Relaxed structures: Al(111) on Al2O3(01−12) (corundum structure)

The metal film is strained to fit the substrate, and the learned potential PET-MAD placed it. DFT then relaxed the substrate's upper half and the film's two nearest planes, with the rest of the film rigid.

The substrate's slab alone (36 Al and 54 O atoms), relaxed in r2SCAN+rVV10:
90
Lattice="0 5.1205 0 -14.2563 0 0 0 0 28.9892" pbc="T T F"
O -13.491 1.453 5.5
O -8.739 1.453 5.5
O -3.987 1.453 5.5
O -12.646 4.013 5.5
O -7.894 4.013 5.5
O -3.142 4.013 5.5
Al -12.015 0.559 5.905
Al -7.263 0.559 5.905
Al -2.511 0.559 5.905
Al -14.122 3.12 5.905
Al -9.37 3.12 5.905
Al -4.618 3.12 5.905
O -10.951 2.035 6.42
O -6.199 2.035 6.42
O -1.447 2.035 6.42
O -10.434 4.595 6.42
O -5.682 4.595 6.42
O -0.93 4.595 6.42
Al -9.52 0.916 7.186
Al -4.768 0.916 7.186
Al -0.016 0.916 7.186
Al -11.865 3.477 7.186
Al -7.113 3.477 7.186
Al -2.361 3.477 7.186
O -12.614 0.176 7.635
O -7.862 0.176 7.635
O -3.11 0.176 7.635
O -13.524 2.736 7.635
O -8.771 2.736 7.635
O -4.019 2.736 7.635
O -10.242 1.002 8.912
O -5.49 1.002 8.912
O -0.738 1.002 8.912
O -11.143 3.562 8.912
O -6.391 3.562 8.912
O -1.639 3.562 8.912
Al -11.883 0.23 9.304
Al -7.13 0.23 9.304
Al -2.378 0.23 9.304
Al -14.255 2.791 9.304
Al -9.502 2.791 9.304
Al -4.75 2.791 9.304
O -12.8 1.672 9.998
O -8.048 1.672 9.998
O -3.296 1.672 9.998
O -13.336 4.233 9.998
O -8.584 4.233 9.998
O -3.832 4.233 9.998
Al -14.255 0.554 10.691
Al -9.502 0.554 10.691
Al -4.75 0.554 10.691
Al -11.882 3.115 10.691
Al -7.13 3.115 10.691
Al -2.378 3.115 10.691
O -10.242 2.343 11.082
O -5.49 2.343 11.082
O -0.738 2.343 11.082
O -11.143 4.903 11.082
O -6.391 4.903 11.082
O -1.639 4.903 11.082
O -13.524 0.609 12.359
O -8.772 0.609 12.359
O -4.02 0.609 12.359
O -12.613 3.169 12.359
O -7.861 3.169 12.359
O -3.109 3.169 12.359
Al -9.52 2.429 12.808
Al -4.768 2.429 12.808
Al -0.016 2.429 12.808
Al -11.865 4.989 12.808
Al -7.113 4.989 12.808
Al -2.361 4.989 12.808
O -10.951 1.31 13.573
O -6.199 1.31 13.573
O -1.447 1.31 13.573
O -10.434 3.87 13.573
O -5.682 3.87 13.573
O -0.93 3.87 13.573
Al -14.122 0.226 14.088
Al -9.37 0.226 14.088
Al -4.618 0.226 14.088
Al -12.015 2.786 14.088
Al -7.263 2.786 14.088
Al -2.511 2.786 14.088
O -13.491 1.893 14.493
O -8.739 1.893 14.493
O -3.987 1.893 14.493
O -12.646 4.453 14.493
O -7.894 4.453 14.493
O -3.142 4.453 14.493

The strained film alone (40 Al atoms), relaxed in r2SCAN+rVV10:
40
Lattice="0 5.1205 0 -14.2563 0 0 0 0 28.9892" pbc="T T F"
Al -11.908 1.921 16.96
Al -9.056 1.921 16.96
Al -6.205 1.921 16.96
Al -3.354 1.921 16.96
Al -0.503 1.921 16.96
Al -13.333 4.481 16.96
Al -10.482 4.481 16.96
Al -7.631 4.481 16.96
Al -4.779 4.481 16.96
Al -1.928 4.481 16.96
Al -13.333 1.074 19.178
Al -10.481 1.074 19.178
Al -7.63 1.074 19.178
Al -4.779 1.074 19.178
Al -1.928 1.074 19.178
Al -11.907 3.634 19.178
Al -9.056 3.634 19.178
Al -6.205 3.634 19.178
Al -3.353 3.634 19.178
Al -0.502 3.634 19.178
Al -11.905 0.223 21.384
Al -9.054 0.223 21.384
Al -6.203 0.223 21.384
Al -3.351 0.223 21.384
Al -0.5 0.223 21.384
Al -13.331 2.784 21.384
Al -10.479 2.784 21.384
Al -7.628 2.784 21.384
Al -4.777 2.784 21.384
Al -1.926 2.784 21.384
Al -11.905 1.93 23.687
Al -9.054 1.93 23.687
Al -6.203 1.93 23.687
Al -3.351 1.93 23.687
Al -0.5 1.93 23.687
Al -13.331 4.49 23.687
Al -10.479 4.49 23.687
Al -7.628 4.49 23.687
Al -4.777 4.49 23.687
Al -1.926 4.49 23.687
